Relaxed point defects in Pt5Ni2Pd2 (I4/mmm)

Each is one defect in a periodic cell, named by the atoms that it adds and removes. Nearby atoms may have rearranged, and its site needn't be the most stable one. Unless it was free, the lattice is the bulk crystal's, which may come from another functional.

One interstitial H atom (HNi10Pd10Pt25, net moment 21.4 μB), relaxed in r2SCAN with the lattice free:
46
Lattice="5.4865 2.7433 0 8.2298 -2.7433 0 -20.5745 6.8582 -17.1573" pbc="T T T"
Ni -13.72 5.485 -15.39
Ni -10.974 5.486 -15.393
Ni -8.229 5.487 -15.39
Ni -13.718 8.229 -15.393
Ni -10.973 8.229 -15.393
Pt -9.605 4.114 -13.672
Pt -6.859 4.114 -13.669
Pt -12.343 6.857 -13.672
Pt -9.601 6.859 -13.671
Pt -6.861 6.856 -13.671
Pt -5.49 2.747 -11.625
Pt -10.974 5.486 -11.635
Pt -8.229 5.481 -11.625
Pt -5.482 5.484 -11.626
Pt -2.75 5.488 -11.626
Pd -4.062 1.377 -9.636
Pd -9.583 4.107 -9.598
Pd -6.859 4.114 -9.599
Pd -4.136 4.122 -9.598
Pd -1.427 4.108 -9.636
H -0.001 4.114 -8.582
Pd -2.744 2.743 -7.566
Pd 2.749 2.762 -7.567
Pd -2.752 5.466 -7.567
Pd 0.005 2.688 -7.528
Pd -5.494 2.797 -7.528
Pt -4.112 1.373 -5.539
Pt -1.375 1.365 -5.538
Pt 1.37 1.371 -5.529
Pt 4.116 1.377 -5.538
Pt -1.377 4.112 -5.539
Pt -0.001 0.002 -3.493
Pt 2.744 -0.002 -3.493
Pt 5.485 -0.001 -3.495
Pt -0.003 2.744 -3.493
Pt 2.742 2.74 -3.493
Ni 4.112 -1.37 -1.774
Ni 6.857 -1.371 -1.772
Ni 1.37 1.371 -1.772
Ni 4.113 1.37 -1.772
Ni 6.858 1.369 -1.774
Pt 2.742 -0.001 0
Pt 5.485 -0.001 -0.004
Pt 8.229 -0.001 0
Pt 10.972 -0.001 -0.008
Pt 5.485 2.743 -0.008
